Relaxed structures from a DFT study of interstitial H at the coincidence interface of RuAl(110) with Ti-terminated TiN(111)

They can include metastable forms and reference structures, such as a clean host or a free molecule. Learned potentials proposed many of the starting structures, and made any amorphous part.

A periodic cell (Al78HN63Ru78Ti84), relaxed in r2SCAN with the first 68 atoms held:
304
Lattice="-2.9827 8.4365 0 -17.8964 -4.2182 0 0.049 0.2962 22.4024" pbc="T T T"
N -12.57 -0.913 18.349
N -15.535 -0.338 18.343
N -14.607 4.693 18.337
N -14.542 -3.151 18.364
N -17.485 -2.55 18.403
N -9.612 -1.518 18.416
N -18.515 0.248 18.357
N -7.617 0.705 18.439
N -10.617 1.309 18.4
N -13.598 1.882 18.378
N -16.556 2.457 18.387
N -19.497 3.048 18.406
N -8.658 3.514 18.415
N -11.647 4.104 18.364
N -3.623 5.074 18.389
N -6.622 5.694 18.447
N -4.571 7.875 18.431
N -4.587 0.071 18.464
N -2.596 2.283 18.455
N -5.631 2.909 18.454
N -9.627 6.313 18.472
Ti -12.896 -2.577 19.523
Ti -15.791 -1.997 19.533
Ti -11.995 2.434 19.497
Ti -0.883 2.808 19.515
Ti -14.958 3.036 19.514
Ti -12.997 5.222 19.54
Ti -4.922 6.165 19.546
Ti -7.98 -0.923 19.558
Ti -10.929 -0.317 19.562
Ti -13.887 0.222 19.587
Ti -2.849 0.608 19.623
Ti -16.855 0.752 19.596
Ti -5.904 1.201 19.615
Ti -8.972 1.828 19.593
Ti -3.946 3.429 19.582
Ti -17.883 3.623 19.553
Ti -7.011 4.033 19.61
Ti -10.038 4.619 19.611
Ti -1.94 5.539 19.564
Ti -7.95 6.827 19.589
Ti -2.895 8.449 19.572
Ru -15.34 4.634 21.64
Ru -18.453 4.808 21.649
Ru -12.335 0.42 21.672
Ru -9.36 0.365 21.673
Ru -15.378 0.53 21.69
Ru -18.414 0.641 21.697
Ru -0.652 0.641 21.748
Ru -12.19 4.625 21.726
Ru -3.452 4.836 21.716
Ru -6.486 0.363 21.788
Ru -9.165 4.659 21.817
Ru -6.302 4.822 21.774
Al -10.859 -1.746 21.929
Al -13.932 -1.593 21.899
Al -17.003 -1.483 21.92
Ru -3.638 0.549 21.852
Al -13.752 2.548 21.922
Al -10.732 2.527 21.921
Al -16.845 2.63 21.941
Al -7.798 2.546 21.99
Al -4.996 2.647 22.024
Al -2.088 2.718 21.974
Al -19.919 2.755 21.967
Al -10.791 6.669 22.092
Al -4.99 6.977 22.1
Al -7.888 6.814 22.215
Al -16.953 -3.949 1.532
Ru -15.445 -1.877 1.533
Ru -12.423 -1.933 1.526
Al -16.933 0.248 1.504
Al -13.907 0.19 1.491
Al -10.907 0.158 1.507
Ru -15.397 2.311 1.54
Al -16.916 4.437 1.486
Al -13.888 4.382 1.502
Al -2.029 4.487 1.54
Ru -9.429 -1.96 1.601
Ru -18.442 -1.838 1.585
Al -7.956 0.177 1.6
Al -2.044 0.272 1.622
Ru -12.384 2.274 1.554
Ru -9.414 2.281 1.598
Ru -6.462 2.314 1.644
Ru -18.424 2.365 1.559
Ru -3.51 2.358 1.631
Al -10.884 4.367 1.597
Al -4.966 4.456 1.619
Ru -3.507 6.603 1.636
Al -5.015 0.222 1.676
Al -7.901 4.408 1.661
Ru -9.441 6.496 1.732
Ru -6.459 6.569 1.738
Al -13.921 -1.899 3.643
Ru -18.415 0.229 3.641
Ru -15.42 0.213 3.604
Ru -12.417 0.199 3.613
Ru -18.4 4.443 3.63
Ru -15.411 4.422 3.617
Al -16.917 -1.886 3.677
Al -10.935 -1.91 3.681
Ru -9.441 0.199 3.672
Ru -6.475 0.209 3.745
Ru -0.507 0.237 3.691
Al -19.889 2.342 3.718
Al -16.914 2.327 3.658
Al -13.915 2.311 3.656
Al -10.924 2.31 3.703
Al -2.006 2.336 3.738
Ru -12.429 4.41 3.662
Ru -9.44 4.418 3.729
Ru -6.453 4.438 3.747
Ru -3.484 4.451 3.703
Ru -3.491 0.229 3.751
Al -7.952 2.318 3.759
Al -4.978 2.331 3.776
Al -10.955 6.529 3.776
Al -7.956 6.543 3.831
Al -4.96 6.557 3.803
Al -16.917 0.202 5.702
Al -13.925 0.215 5.673
Al -10.928 0.23 5.732
Al -16.902 4.427 5.732
Al -13.93 4.439 5.748
Ru -18.388 -1.915 5.817
Ru -15.405 -1.907 5.757
Ru -12.423 -1.888 5.764
Ru -9.458 -1.877 5.836
Al -7.965 0.233 5.826
Al -1.98 0.208 5.833
Ru -18.393 2.308 5.801
Ru -15.427 2.32 5.759
Ru -12.443 2.339 5.776
Ru -9.455 2.348 5.843
Al -19.87 4.422 5.768
Al -10.962 4.447 5.798
Al -7.966 4.447 5.847
Al -4.964 4.432 5.844
Al -1.984 4.417 5.782
Al -4.976 0.223 5.867
Ru -6.469 2.337 5.89
Ru -3.477 2.315 5.875
Ru -6.459 6.545 5.893
Ru -3.46 6.529 5.86
Ru -9.466 6.56 5.891
Al -13.882 -1.902 7.834
Ru -15.42 0.187 7.771
Ru -12.441 0.258 7.776
Al -13.979 2.348 7.847
Al -16.851 -1.95 7.887
Al -10.941 -1.857 7.909
Ru -18.373 0.154 7.872
Ru -0.449 0.161 7.92
Ru -9.469 0.28 7.91
Al -16.914 2.3 7.89
Al -11 2.385 7.909
Ru -18.37 4.399 7.878
Ru -15.418 4.442 7.866
Ru -3.448 4.392 7.936
Ru -12.467 4.476 7.909
Ru -9.505 4.481 7.941
Ru -3.452 0.19 7.976
Ru -6.479 0.257 7.984
Al -19.849 2.271 7.967
Al -4.96 2.316 8.014
Al -1.945 2.265 7.974
Al -7.994 2.375 8.001
Ru -6.482 4.446 7.959
Al -4.936 6.51 7.987
Al -10.974 6.6 8
Al -7.982 6.568 8.001
Al -13.943 0.235 9.697
Al -16.84 0.075 9.813
Al -11.04 0.381 9.819
Al -19.744 4.335 9.94
Al -1.916 4.297 9.943
Al -16.835 4.402 9.889
Al -4.964 4.419 9.941
Al -14.031 4.504 9.921
Al -1.836 0.107 9.99
Al -4.929 0.217 10.014
Al -7.988 0.367 9.986
Al -11.101 4.524 9.989
Al -8.1 4.491 9.962
Ru -15.208 -1.936 10.062
Ru -12.36 -1.751 10.126
Ru -15.53 2.228 10.14
Ru -12.667 2.39 10.095
Ru -6.455 6.557 10.147
Ru -18.196 -2.021 10.163
Ru -9.483 -1.748 10.241
Ru -18.383 2.214 10.198
Ru -9.646 2.424 10.184
Ru -3.422 6.411 10.216
Ru -9.492 6.631 10.238
Ru -3.378 2.243 10.262
Ru -6.49 2.437 10.274
H -6.607 5.708 11.613
Ti -12.952 -2.582 12.299
Ti -16.005 -1.987 12.291
Ti -7.932 -1.065 12.35
Ti -13.889 0.229 12.323
Ti -11.8 2.437 12.304
Ti -1.044 2.825 12.341
Ti -14.825 3.024 12.304
Ti -17.891 3.629 12.331
Ti -12.867 5.228 12.321
Ti -10.877 -0.458 12.355
Ti -3.064 0.617 12.38
Ti -16.915 0.892 12.366
Ti -5.961 1.2 12.394
Ti -8.845 1.831 12.377
Ti -3.953 3.434 12.358
Ti -6.891 3.997 12.417
Ti -9.845 4.622 12.418
Ti -1.996 5.734 12.351
Ti -4.947 6.302 12.358
Ti -7.982 6.851 12.364
Ti -3.055 8.471 12.4
N -12.212 0.742 13.441
N -11.239 -2.085 13.475
N -14.268 -1.451 13.451
N -17.265 -0.818 13.483
N -9.245 0.135 13.5
N -1.369 1.17 13.511
N -15.215 1.362 13.467
N -4.312 1.771 13.549
N -18.212 1.983 13.525
N -13.18 3.541 13.498
N -2.338 4.008 13.508
N -16.207 4.147 13.459
N -5.28 4.592 13.534
N -19.24 4.774 13.46
N -8.245 5.172 13.546
N -11.223 5.746 13.515
N -6.291 -0.463 13.568
N -7.236 2.351 13.587
N -10.192 2.95 13.551
N -3.312 6.811 13.562
N -6.302 7.395 13.574
Ti -14.587 -3.134 14.643
Ti -17.563 -2.519 14.687
Ti -9.577 -1.546 14.701
Ti -12.574 -0.931 14.673
Ti -15.573 -0.321 14.668
Ti -18.566 0.301 14.701
Ti -7.614 0.671 14.743
Ti -10.572 1.274 14.692
Ti -13.542 1.862 14.656
Ti -2.642 2.299 14.72
Ti -16.533 2.492 14.677
Ti -19.526 3.115 14.706
Ti -11.568 4.092 14.725
Ti -14.568 4.7 14.673
Ti -3.637 5.131 14.722
Ti -6.617 5.712 14.737
Ti -9.583 6.295 14.736
Ti -4.638 0.09 14.779
Ti -5.604 2.895 14.76
Ti -8.577 3.5 14.768
Ti -4.631 7.935 14.751
N -12.906 -2.606 15.907
N -15.883 -2.004 15.922
N -10.922 -0.391 15.935
N -13.903 0.207 15.909
N -16.88 0.807 15.927
N -11.913 2.413 15.934
N -14.895 3.013 15.915
N -17.873 3.626 15.931
N -12.911 5.235 15.937
N -7.936 -0.991 15.982
N -2.971 0.625 15.993
N -5.95 1.225 16.008
N -8.93 1.82 15.979
N -0.976 2.823 15.955
N -3.963 3.43 15.984
N -6.944 4.042 16.001
N -9.928 4.641 15.982
N -1.969 5.637 15.958
N -4.957 6.249 15.989
N -7.936 6.849 16.007
N -2.963 8.452 15.961
Ti -14.214 -1.466 17.144
Ti -13.266 3.557 17.149
Ti -11.241 -2.057 17.171
Ti -17.206 -0.876 17.167
Ti -6.281 -0.451 17.242
Ti -9.282 0.164 17.215
Ti -12.261 0.759 17.183
Ti -1.291 1.14 17.227
Ti -15.222 1.345 17.189
Ti -18.197 1.922 17.198
Ti -7.271 2.355 17.241
Ti -10.275 2.963 17.192
Ti -2.312 3.941 17.208
Ti -16.231 4.162 17.155
Ti -5.304 4.564 17.24
Ti -19.193 4.759 17.194
Ti -11.269 5.78 17.224
Ti -3.269 6.755 17.215
Ti -6.265 7.377 17.25
Ti -4.267 1.754 17.272
Ti -8.297 5.193 17.261

A periodic cell (Al78HN63Ru78Ti84), relaxed in r2SCAN with the first 68 atoms held:
304
Lattice="-2.9827 8.4365 0 -17.8964 -4.2182 0 0.049 0.2962 22.4024" pbc="T T T"
N -12.57 -0.913 18.349
N -15.535 -0.338 18.343
N -14.607 4.693 18.337
N -14.542 -3.151 18.364
N -17.485 -2.55 18.403
N -9.612 -1.518 18.416
N -18.515 0.248 18.357
N -7.617 0.705 18.439
N -10.617 1.309 18.4
N -13.598 1.882 18.378
N -16.556 2.457 18.387
N -19.497 3.048 18.406
N -8.658 3.514 18.415
N -11.647 4.104 18.364
N -3.623 5.074 18.389
N -6.622 5.694 18.447
N -4.571 7.875 18.431
N -4.587 0.071 18.464
N -2.596 2.283 18.455
N -5.631 2.909 18.454
N -9.627 6.313 18.472
Ti -12.896 -2.577 19.523
Ti -15.791 -1.997 19.533
Ti -11.995 2.434 19.497
Ti -0.883 2.808 19.515
Ti -14.958 3.036 19.514
Ti -12.997 5.222 19.54
Ti -4.922 6.165 19.546
Ti -7.98 -0.923 19.558
Ti -10.929 -0.317 19.562
Ti -13.887 0.222 19.587
Ti -2.849 0.608 19.623
Ti -16.855 0.752 19.596
Ti -5.904 1.201 19.615
Ti -8.972 1.828 19.593
Ti -3.946 3.429 19.582
Ti -17.883 3.623 19.553
Ti -7.011 4.033 19.61
Ti -10.038 4.619 19.611
Ti -1.94 5.539 19.564
Ti -7.95 6.827 19.589
Ti -2.895 8.449 19.572
Ru -15.34 4.634 21.64
Ru -18.453 4.808 21.649
Ru -12.335 0.42 21.672
Ru -9.36 0.365 21.673
Ru -15.378 0.53 21.69
Ru -18.414 0.641 21.697
Ru -0.652 0.641 21.748
Ru -12.19 4.625 21.726
Ru -3.452 4.836 21.716
Ru -6.486 0.363 21.788
Ru -9.165 4.659 21.817
Ru -6.302 4.822 21.774
Al -10.859 -1.746 21.929
Al -13.932 -1.593 21.899
Al -17.003 -1.483 21.92
Ru -3.638 0.549 21.852
Al -13.752 2.548 21.922
Al -10.732 2.527 21.921
Al -16.845 2.63 21.941
Al -7.798 2.546 21.99
Al -4.996 2.647 22.024
Al -2.088 2.718 21.974
Al -19.919 2.755 21.967
Al -10.791 6.669 22.092
Al -4.99 6.977 22.1
Al -7.888 6.814 22.215
Al -16.953 -3.954 1.531
Ru -15.447 -1.881 1.532
Ru -12.423 -1.937 1.524
Al -16.934 0.244 1.506
Al -13.908 0.185 1.49
Al -10.907 0.154 1.508
Ru -15.398 2.306 1.54
Al -16.917 4.433 1.485
Al -13.887 4.378 1.501
Al -2.03 4.482 1.543
Ru -9.428 -1.964 1.6
Ru -18.443 -1.843 1.586
Al -7.955 0.173 1.6
Al -2.045 0.267 1.622
Ru -12.383 2.269 1.554
Ru -9.413 2.276 1.598
Ru -6.462 2.31 1.644
Ru -18.425 2.36 1.56
Ru -3.51 2.354 1.632
Al -10.882 4.363 1.595
Al -4.966 4.451 1.621
Ru -3.508 6.598 1.637
Al -5.016 0.217 1.675
Al -7.901 4.403 1.662
Ru -9.439 6.491 1.733
Ru -6.46 6.565 1.739
Al -13.922 -1.909 3.641
Ru -18.417 0.22 3.645
Ru -15.421 0.203 3.605
Ru -12.418 0.19 3.612
Ru -18.402 4.434 3.628
Ru -15.411 4.413 3.613
Al -16.919 -1.895 3.676
Al -10.934 -1.919 3.679
Ru -9.439 0.19 3.671
Ru -6.474 0.201 3.744
Ru -0.509 0.227 3.69
Al -19.893 2.332 3.721
Al -16.915 2.317 3.659
Al -13.914 2.302 3.655
Al -10.922 2.301 3.703
Al -2.008 2.328 3.74
Ru -12.425 4.401 3.659
Ru -9.439 4.409 3.731
Ru -3.485 4.442 3.708
Ru -3.493 0.22 3.751
Al -7.951 2.31 3.76
Al -4.978 2.323 3.778
Ru -6.454 4.429 3.751
Al -10.951 6.52 3.776
Al -7.955 6.534 3.835
Al -4.964 6.547 3.807
Al -16.914 0.189 5.707
Al -13.929 0.2 5.676
Al -10.926 0.216 5.727
Al -16.902 4.412 5.725
Al -13.923 4.425 5.737
Ru -18.392 -1.926 5.818
Ru -15.407 -1.923 5.753
Ru -12.421 -1.903 5.759
Ru -9.454 -1.89 5.832
Al -7.962 0.22 5.825
Al -1.985 0.197 5.828
Ru -18.396 2.293 5.801
Ru -15.424 2.304 5.757
Ru -12.439 2.325 5.774
Ru -9.452 2.336 5.843
Al -19.875 4.409 5.765
Al -10.956 4.435 5.802
Al -1.99 4.405 5.791
Al -4.977 0.21 5.867
Ru -6.47 2.325 5.892
Ru -3.481 2.304 5.88
Al -7.967 4.436 5.851
Al -4.967 4.42 5.851
Ru -9.463 6.547 5.896
Ru -6.462 6.534 5.905
Ru -3.466 6.517 5.865
Al -13.874 -1.922 7.826
Ru -15.419 0.158 7.783
Ru -12.435 0.242 7.77
Al -13.976 2.323 7.843
Ru -15.403 4.423 7.845
Al -16.859 -1.969 7.888
Al -10.935 -1.87 7.902
Ru -18.374 0.14 7.878
Ru -0.465 0.144 7.915
Ru -9.467 0.267 7.903
Al -16.908 2.276 7.88
Al -10.996 2.374 7.908
Ru -18.371 4.382 7.872
Ru -12.464 4.459 7.906
Ru -6.476 0.241 7.984
Ru -3.455 0.186 7.978
Al -19.853 2.253 7.964
Al -4.967 2.307 8.024
Al -1.947 2.258 7.981
Al -7.994 2.362 8.005
Ru -6.487 4.434 7.968
Ru -3.459 4.379 7.952
Ru -9.498 4.469 7.953
Al -4.952 6.494 8.004
Al -10.974 6.584 8
Al -7.975 6.556 8.02
Al -13.927 0.214 9.696
Al -16.849 0.054 9.824
Al -11.037 0.363 9.812
Al -16.811 4.349 9.829
Al -19.78 4.302 9.912
Al -1.913 4.287 9.948
Al -14.025 4.485 9.916
Ru -15.208 -1.948 10.043
Al -1.851 0.084 9.994
Al -4.921 0.198 10.017
Al -7.993 0.35 9.982
Al -4.996 4.409 9.971
Al -11.102 4.509 9.99
Al -8.085 4.491 9.99
Ru -12.351 -1.772 10.111
Ru -15.523 2.2 10.144
Ru -12.664 2.372 10.093
Ru -18.201 -2.045 10.174
Ru -9.485 -1.762 10.238
Ru -18.377 2.218 10.194
Ru -9.647 2.41 10.183
Ru -3.424 6.39 10.215
Ru -6.459 6.51 10.224
Ru -9.499 6.619 10.242
Ru -3.383 2.237 10.267
Ru -6.499 2.407 10.272
H -14.666 -3.059 11.375
Ti -12.947 -2.581 12.314
Ti -16.025 -1.974 12.333
Ti -13.893 0.236 12.326
Ti -11.799 2.438 12.303
Ti -1.048 2.827 12.346
Ti -14.825 3.025 12.305
Ti -17.896 3.628 12.338
Ti -12.868 5.231 12.317
Ti -2.003 5.741 12.349
Ti -4.983 6.303 12.319
Ti -7.95 6.833 12.328
Ti -7.924 -1.064 12.352
Ti -10.871 -0.45 12.354
Ti -3.062 0.615 12.381
Ti -16.918 0.9 12.37
Ti -5.955 1.197 12.392
Ti -8.837 1.835 12.372
Ti -3.953 3.432 12.361
Ti -6.879 4.02 12.401
Ti -9.842 4.623 12.415
Ti -3.062 8.469 12.399
N -12.211 0.744 13.44
N -16.266 -3.661 13.47
N -11.237 -2.082 13.472
N -14.269 -1.444 13.459
N -17.278 -0.807 13.494
N -9.241 0.138 13.496
N -1.372 1.17 13.515
N -15.217 1.367 13.471
N -18.217 1.981 13.531
N -10.189 2.953 13.548
N -13.179 3.543 13.496
N -2.342 4.011 13.509
N -16.207 4.149 13.463
N -5.281 4.598 13.527
N -8.239 5.173 13.536
N -11.22 5.747 13.513
N -6.284 -0.469 13.564
N -4.311 1.77 13.551
N -7.229 2.363 13.577
N -3.324 6.809 13.558
N -6.303 7.393 13.572
Ti -14.587 -3.131 14.655
Ti -17.569 -2.519 14.692
Ti -9.576 -1.544 14.697
Ti -12.574 -0.927 14.674
Ti -15.574 -0.314 14.675
Ti -18.57 0.302 14.703
Ti -7.614 0.676 14.742
Ti -10.568 1.277 14.69
Ti -13.54 1.866 14.657
Ti -2.646 2.297 14.723
Ti -16.533 2.496 14.679
Ti -19.528 3.119 14.709
Ti -11.565 4.094 14.723
Ti -14.563 4.702 14.676
Ti -3.641 5.135 14.716
Ti -6.616 5.71 14.726
Ti -9.576 6.297 14.732
Ti -4.634 7.932 14.748
Ti -4.642 0.085 14.77
Ti -5.607 2.894 14.76
Ti -8.572 3.499 14.764
N -12.906 -2.604 15.909
N -15.885 -2.001 15.925
N -10.921 -0.39 15.933
N -13.902 0.209 15.91
N -16.882 0.81 15.929
N -11.911 2.415 15.933
N -14.894 3.015 15.915
N -17.875 3.627 15.933
N -12.909 5.236 15.936
N -7.934 -0.99 15.979
N -2.972 0.624 15.993
N -5.949 1.225 16.007
N -8.928 1.821 15.978
N -0.979 2.824 15.957
N -3.964 3.431 15.983
N -6.943 4.042 15.999
N -9.925 4.642 15.98
N -1.972 5.639 15.958
N -4.958 6.249 15.988
N -7.936 6.849 16.005
N -2.967 8.452 15.961
Ti -14.213 -1.464 17.147
Ti -13.266 3.558 17.148
Ti -11.241 -2.056 17.171
Ti -17.206 -0.875 17.17
Ti -6.282 -0.45 17.241
Ti -9.28 0.164 17.214
Ti -12.26 0.76 17.182
Ti -1.292 1.14 17.229
Ti -15.221 1.347 17.19
Ti -18.198 1.923 17.198
Ti -7.271 2.356 17.24
Ti -10.273 2.962 17.189
Ti -2.314 3.941 17.209
Ti -16.231 4.163 17.157
Ti -5.304 4.565 17.237
Ti -19.194 4.759 17.195
Ti -11.269 5.781 17.223
Ti -3.271 6.755 17.215
Ti -6.266 7.377 17.246
Ti -4.268 1.754 17.272
Ti -8.296 5.193 17.258

A periodic cell (Al78HN63Ru78Ti84), relaxed in r2SCAN with the first 68 atoms held:
304
Lattice="-2.9827 8.4365 0 -17.8964 -4.2182 0 0.049 0.2962 22.4024" pbc="T T T"
N -12.57 -0.913 18.349
N -15.535 -0.338 18.343
N -14.607 4.693 18.337
N -14.542 -3.151 18.364
N -17.485 -2.55 18.403
N -9.612 -1.518 18.416
N -18.515 0.248 18.357
N -7.617 0.705 18.439
N -10.617 1.309 18.4
N -13.598 1.882 18.378
N -16.556 2.457 18.387
N -19.497 3.048 18.406
N -8.658 3.514 18.415
N -11.647 4.104 18.364
N -3.623 5.074 18.389
N -6.622 5.694 18.447
N -4.571 7.875 18.431
N -4.587 0.071 18.464
N -2.596 2.283 18.455
N -5.631 2.909 18.454
N -9.627 6.313 18.472
Ti -12.896 -2.577 19.523
Ti -15.791 -1.997 19.533
Ti -11.995 2.434 19.497
Ti -0.883 2.808 19.515
Ti -14.958 3.036 19.514
Ti -12.997 5.222 19.54
Ti -4.922 6.165 19.546
Ti -7.98 -0.923 19.558
Ti -10.929 -0.317 19.562
Ti -13.887 0.222 19.587
Ti -2.849 0.608 19.623
Ti -16.855 0.752 19.596
Ti -5.904 1.201 19.615
Ti -8.972 1.828 19.593
Ti -3.946 3.429 19.582
Ti -17.883 3.623 19.553
Ti -7.011 4.033 19.61
Ti -10.038 4.619 19.611
Ti -1.94 5.539 19.564
Ti -7.95 6.827 19.589
Ti -2.895 8.449 19.572
Ru -15.34 4.634 21.64
Ru -18.453 4.808 21.649
Ru -12.335 0.42 21.672
Ru -9.36 0.365 21.673
Ru -15.378 0.53 21.69
Ru -18.414 0.641 21.697
Ru -0.652 0.641 21.748
Ru -12.19 4.625 21.726
Ru -3.452 4.836 21.716
Ru -6.486 0.363 21.788
Ru -9.165 4.659 21.817
Ru -6.302 4.822 21.774
Al -10.859 -1.746 21.929
Al -13.932 -1.593 21.899
Al -17.003 -1.483 21.92
Ru -3.638 0.549 21.852
Al -13.752 2.548 21.922
Al -10.732 2.527 21.921
Al -16.845 2.63 21.941
Al -7.798 2.546 21.99
Al -4.996 2.647 22.024
Al -2.088 2.718 21.974
Al -19.919 2.755 21.967
Al -10.791 6.669 22.092
Al -4.99 6.977 22.1
Al -7.888 6.814 22.215
Al -16.955 -3.941 1.531
Ru -15.447 -1.868 1.532
Ru -12.424 -1.924 1.526
Al -13.909 0.198 1.49
Al -10.908 0.167 1.508
Al -16.936 0.257 1.503
Ru -15.399 2.321 1.54
Al -16.918 4.446 1.487
Al -13.89 4.391 1.504
Al -2.033 4.495 1.539
Ru -9.43 -1.951 1.602
Ru -18.445 -1.829 1.585
Al -7.957 0.185 1.6
Al -2.047 0.28 1.622
Ru -12.385 2.283 1.555
Ru -9.416 2.29 1.599
Ru -6.465 2.323 1.644
Ru -18.426 2.375 1.558
Ru -3.513 2.367 1.631
Al -10.886 4.376 1.599
Al -4.97 4.464 1.618
Ru -3.51 6.612 1.637
Al -5.018 0.23 1.675
Al -7.904 4.416 1.663
Ru -9.442 6.505 1.734
Ru -6.462 6.578 1.739
Al -13.925 -1.881 3.643
Ru -18.422 0.246 3.637
Ru -15.424 0.232 3.601
Ru -12.42 0.217 3.612
Ru -15.415 4.441 3.618
Ru -18.406 4.461 3.63
Al -16.922 -1.867 3.675
Al -10.938 -1.892 3.683
Ru -9.442 0.214 3.672
Ru -6.479 0.223 3.746
Ru -0.511 0.253 3.691
Al -16.92 2.346 3.657
Al -13.918 2.33 3.656
Al -10.925 2.327 3.705
Al -19.898 2.358 3.718
Al -2.013 2.353 3.737
Ru -12.431 4.427 3.664
Ru -9.443 4.433 3.733
Ru -3.494 4.466 3.701
Ru -3.496 0.244 3.751
Al -7.954 2.333 3.761
Al -4.983 2.345 3.777
Ru -6.458 4.452 3.75
Al -10.956 6.544 3.779
Al -7.959 6.558 3.836
Al -4.968 6.573 3.806
Al -16.923 0.231 5.692
Al -13.931 0.242 5.67
Al -10.927 0.252 5.727
Al -16.911 4.456 5.733
Al -13.934 4.466 5.749
Ru -18.398 -1.888 5.814
Ru -15.413 -1.877 5.754
Ru -12.429 -1.86 5.767
Ru -9.461 -1.855 5.838
Al -1.987 0.231 5.83
Al -7.967 0.252 5.83
Ru -18.405 2.337 5.798
Ru -15.433 2.35 5.754
Ru -12.444 2.365 5.776
Ru -9.456 2.37 5.847
Al -19.877 4.45 5.771
Al -2.007 4.443 5.768
Al -10.962 4.47 5.806
Al -4.972 4.453 5.849
Al -4.981 0.241 5.866
Ru -3.487 2.336 5.876
Ru -6.474 2.356 5.893
Al -7.969 4.467 5.853
Ru -9.468 6.579 5.897
Ru -6.465 6.566 5.905
Ru -3.472 6.556 5.863
Al -13.889 -1.859 7.836
Ru -18.406 0.193 7.837
Ru -15.429 0.231 7.766
Ru -12.437 0.297 7.766
Al -13.985 2.389 7.842
Al -16.865 -1.907 7.88
Al -10.949 -1.824 7.915
Ru -0.466 0.196 7.922
Ru -9.474 0.307 7.913
Al -16.93 2.348 7.877
Al -10.998 2.423 7.915
Ru -3.464 4.423 7.946
Ru -18.377 4.454 7.886
Ru -15.425 4.479 7.865
Ru -12.474 4.508 7.913
Ru -3.457 0.222 7.976
Ru -6.478 0.277 7.986
Al -19.863 2.318 7.962
Al -4.967 2.345 8.023
Al -1.958 2.298 7.975
Al -7.995 2.399 8.009
Ru -9.5 4.51 7.955
Ru -6.487 4.47 7.969
Al -4.951 6.537 8.006
Al -10.979 6.627 8.004
Al -7.976 6.592 8.02
Al -16.914 0.17 9.741
Al -13.929 0.301 9.671
Al -11.044 0.421 9.827
Al -1.924 4.332 9.939
Al -19.762 4.392 9.935
Al -16.854 4.465 9.888
Al -14.049 4.549 9.929
Al -1.85 0.134 9.994
Al -4.916 0.23 10.016
Al -7.99 0.385 9.988
Al -4.986 4.447 9.971
Al -8.082 4.531 9.99
Al -11.101 4.557 9.991
Ru -15.24 -1.857 10.06
Ru -12.38 -1.704 10.131
Ru -15.545 2.279 10.125
Ru -12.672 2.44 10.097
Ru -18.205 -1.969 10.156
Ru -9.498 -1.721 10.246
Ru -18.404 2.277 10.195
Ru -9.638 2.458 10.19
Ru -3.425 6.445 10.216
Ru -6.456 6.544 10.224
Ru -9.501 6.658 10.24
Ru -3.38 2.269 10.265
Ru -6.49 2.442 10.275
H -15.496 -0.482 11.298
Ti -12.937 -2.599 12.302
Ti -16.004 -2.015 12.347
Ti -7.926 -1.066 12.349
Ti -13.893 0.207 12.315
Ti -11.799 2.425 12.306
Ti -1.054 2.811 12.343
Ti -14.819 3.014 12.304
Ti -17.877 3.603 12.327
Ti -12.859 5.218 12.324
Ti -4.982 6.3 12.319
Ti -7.951 6.833 12.326
Ti -10.876 -0.469 12.352
Ti -3.067 0.61 12.386
Ti -16.895 0.853 12.352
Ti -5.964 1.191 12.39
Ti -8.842 1.827 12.376
Ti -3.959 3.426 12.362
Ti -6.881 4.015 12.396
Ti -9.841 4.616 12.419
Ti -1.996 5.722 12.357
Ti -3.052 8.453 12.402
N -12.204 0.733 13.446
N -11.233 -2.095 13.476
N -14.257 -1.469 13.464
N -17.267 -0.834 13.493
N -9.244 0.131 13.5
N -1.37 1.158 13.513
N -15.21 1.347 13.467
N -4.316 1.765 13.549
N -18.206 1.964 13.521
N -10.19 2.947 13.549
N -13.175 3.532 13.499
N -2.34 4 13.509
N -16.198 4.131 13.464
N -5.283 4.594 13.527
N -19.236 4.741 13.472
N -8.239 5.171 13.536
N -11.218 5.742 13.514
N -6.285 -0.472 13.566
N -7.232 2.36 13.575
N -3.32 6.796 13.559
N -6.303 7.389 13.572
Ti -14.579 -3.154 14.651
Ti -17.565 -2.535 14.693
Ti -9.572 -1.55 14.7
Ti -12.568 -0.939 14.675
Ti -15.569 -0.331 14.69
Ti -18.566 0.288 14.7
Ti -7.614 0.673 14.744
Ti -10.565 1.271 14.693
Ti -13.535 1.852 14.652
Ti -2.643 2.292 14.721
Ti -16.53 2.475 14.67
Ti -19.522 3.104 14.708
Ti -11.563 4.088 14.724
Ti -14.562 4.69 14.678
Ti -3.641 5.126 14.719
Ti -6.616 5.707 14.724
Ti -9.578 6.293 14.731
Ti -4.631 7.925 14.747
Ti -4.641 0.082 14.772
Ti -5.608 2.889 14.758
Ti -8.572 3.496 14.765
N -12.904 -2.611 15.908
N -15.881 -2.014 15.926
N -10.92 -0.395 15.934
N -13.899 0.202 15.91
N -16.879 0.8 15.927
N -11.912 2.41 15.933
N -14.893 3.006 15.914
N -17.869 3.615 15.932
N -12.908 5.231 15.937
N -7.933 -0.992 15.98
N -2.972 0.619 15.993
N -5.949 1.223 16.007
N -8.927 1.818 15.978
N -0.976 2.816 15.955
N -3.964 3.426 15.983
N -6.943 4.04 15.999
N -9.925 4.64 15.981
N -1.969 5.628 15.958
N -4.957 6.245 15.988
N -7.935 6.847 16.006
N -2.963 8.443 15.961
Ti -14.212 -1.469 17.147
Ti -11.239 -2.06 17.172
Ti -17.206 -0.879 17.169
Ti -6.281 -0.451 17.24
Ti -9.281 0.162 17.214
Ti -12.261 0.757 17.181
Ti -1.292 1.138 17.228
Ti -15.22 1.344 17.19
Ti -18.195 1.918 17.196
Ti -7.271 2.355 17.24
Ti -10.272 2.961 17.19
Ti -13.264 3.555 17.15
Ti -2.313 3.939 17.209
Ti -16.229 4.159 17.158
Ti -5.304 4.563 17.237
Ti -19.193 4.757 17.194
Ti -11.268 5.779 17.223
Ti -3.269 6.752 17.214
Ti -6.265 7.376 17.247
Ti -4.268 1.753 17.272
Ti -8.296 5.192 17.258
